Relaxed surfaces of YPt5As (P4/mmm)

Miller indices refer to the conventional cell with roughly a = 4.1 Å, c = 7.2 Å. A slab's termination, or an adsorbate's site, needn't be the most stable one. Unless it was free, the lattice is the bulk crystal's, which may come from another functional.

A (112) slab (4 As, 20 Pt and 4 Y atoms), relaxed in RPBE:
28
Lattice="5.8457 0 0 0 9.33 0 0 0 22.494" pbc="T T F"
Pt 1.536 3.116 7.701
Pt 4.31 3.116 7.701
Y 0 5.603 7.713
As 0 0.977 7.806
Pt 2.923 5.604 7.834
Pt 1.433 8.157 8.088
Pt 4.412 8.157 8.088
Pt 1.439 1.242 9.916
Pt 4.406 1.242 9.916
Pt 0 3.832 10.095
Y 2.923 3.826 10.112
As 2.923 8.49 10.101
Pt 1.434 6.369 10.285
Pt 4.411 6.369 10.285
Pt 1.488 8.801 12.209
Pt 4.357 8.801 12.209
Y 0 2.015 12.382
Pt 2.923 2.009 12.399
As 0 6.681 12.393
Pt 1.484 4.599 12.578
Pt 4.362 4.599 12.578
Pt 1.49 7.014 14.406
Pt 4.356 7.014 14.406
Pt 0 0.237 14.66
As 2.923 4.864 14.688
Y 2.923 0.238 14.781
Pt 1.387 2.725 14.793
Pt 4.459 2.725 14.793

A (112) slab with O added as an adsorbate (8 As, 1 O, 40 Pt and 8 Y atoms), relaxed in RPBE with the first 28 atoms held:
57
Lattice="5.8457 9.33 0 -5.8457 9.33 0 0 0 22.494" pbc="T T F"
Pt -1.536 3.116 6.451
Pt 1.536 3.116 6.451
Y 0 5.603 6.463
Pt -1.536 12.446 6.451
Pt 1.536 12.446 6.451
Y 0 14.933 6.463
As 0 0.977 6.556
Pt -2.923 5.604 6.584
Pt 2.923 5.604 6.584
As 0 10.307 6.556
Pt -4.412 8.157 6.838
Pt -1.433 8.157 6.838
Pt 1.433 8.157 6.838
Pt 4.412 8.157 6.838
Pt -4.406 10.572 8.666
Pt -1.439 10.572 8.666
Pt 1.439 10.572 8.666
Pt 4.406 10.572 8.666
Pt 0 3.832 8.845
Pt 0 13.162 8.845
As -2.923 8.49 8.851
As 2.923 8.49 8.851
Y -2.923 13.156 8.862
Y 2.923 13.156 8.862
Pt -1.434 6.369 9.035
Pt 1.434 6.369 9.035
Pt -1.434 15.699 9.035
Pt 1.434 15.699 9.035
Pt -4.357 8.812 10.958
Pt -1.474 8.834 11.014
Pt 1.504 8.816 10.971
Pt 4.354 8.806 10.959
Y -0.005 2.019 11.129
As -0.001 6.698 11.129
Pt -2.928 11.339 11.14
Y -0.003 11.35 11.12
As 0.004 16.027 11.126
Pt 2.925 11.339 11.154
Pt -1.484 4.614 11.329
Pt 1.487 4.6 11.315
Pt -1.476 13.942 11.314
Pt 1.467 13.909 11.367
Pt -1.524 7.012 13.137
Pt 1.503 6.993 13.126
Pt -4.381 7.028 13.158
Pt 4.375 7.018 13.156
Pt -0.006 0.244 13.415
As -2.926 4.886 13.449
As 2.913 4.89 13.429
Pt -0.094 9.502 13.42
Pt 1.374 2.741 13.537
Pt -1.369 2.761 13.533
Y -2.966 9.577 13.549
Pt -1.458 12.096 13.491
Pt 1.415 12.147 13.542
Y 2.928 9.57 13.644
O 1.247 10.433 14.744

A (112) slab with O added as an adsorbate (8 As, 1 O, 40 Pt and 8 Y atoms), relaxed in RPBE with the first 28 atoms held:
57
Lattice="5.8457 9.33 0 -5.8457 9.33 0 0 0 22.494" pbc="T T F"
Pt -1.536 3.116 6.451
Pt 1.536 3.116 6.451
Y 0 5.603 6.463
Pt -1.536 12.446 6.451
Pt 1.536 12.446 6.451
Y 0 14.933 6.463
As 0 0.977 6.556
Pt -2.923 5.604 6.584
Pt 2.923 5.604 6.584
As 0 10.307 6.556
Pt -4.412 8.157 6.838
Pt -1.433 8.157 6.838
Pt 1.433 8.157 6.838
Pt 4.412 8.157 6.838
Pt -4.406 10.572 8.666
Pt -1.439 10.572 8.666
Pt 1.439 10.572 8.666
Pt 4.406 10.572 8.666
Pt 0 3.832 8.845
Pt 0 13.162 8.845
As -2.923 8.49 8.851
As 2.923 8.49 8.851
Y -2.923 13.156 8.862
Y 2.923 13.156 8.862
Pt -1.434 6.369 9.035
Pt 1.434 6.369 9.035
Pt -1.434 15.699 9.035
Pt 1.434 15.699 9.035
Pt -4.325 8.842 10.997
Pt -1.465 8.8 10.958
Pt 1.506 8.799 10.974
Pt 4.358 8.764 10.963
Y -0.008 1.997 11.112
As 0.012 6.678 11.116
Pt -2.9 11.349 11.147
Y 0.006 11.349 11.132
As 0.023 16.028 11.133
Pt 2.925 11.318 11.153
Pt -1.471 4.588 11.32
Pt 1.48 4.58 11.33
Pt 1.496 13.917 11.315
Pt -1.484 14.011 11.392
Pt -4.255 6.943 13.083
Pt 1.449 6.971 13.149
Pt -1.436 6.991 13.156
Pt -1.494 16.228 13.234
As -2.89 4.827 13.449
Pt -5.751 9.453 13.437
Pt 0.013 9.566 13.416
Pt 1.408 2.643 13.491
Pt -1.371 2.741 13.512
As 2.877 4.799 13.475
Pt 1.381 12.071 13.547
Y -2.862 9.527 13.556
Y 2.909 9.552 13.616
Pt -1.376 12.039 13.55
O 4.505 8.454 14.616
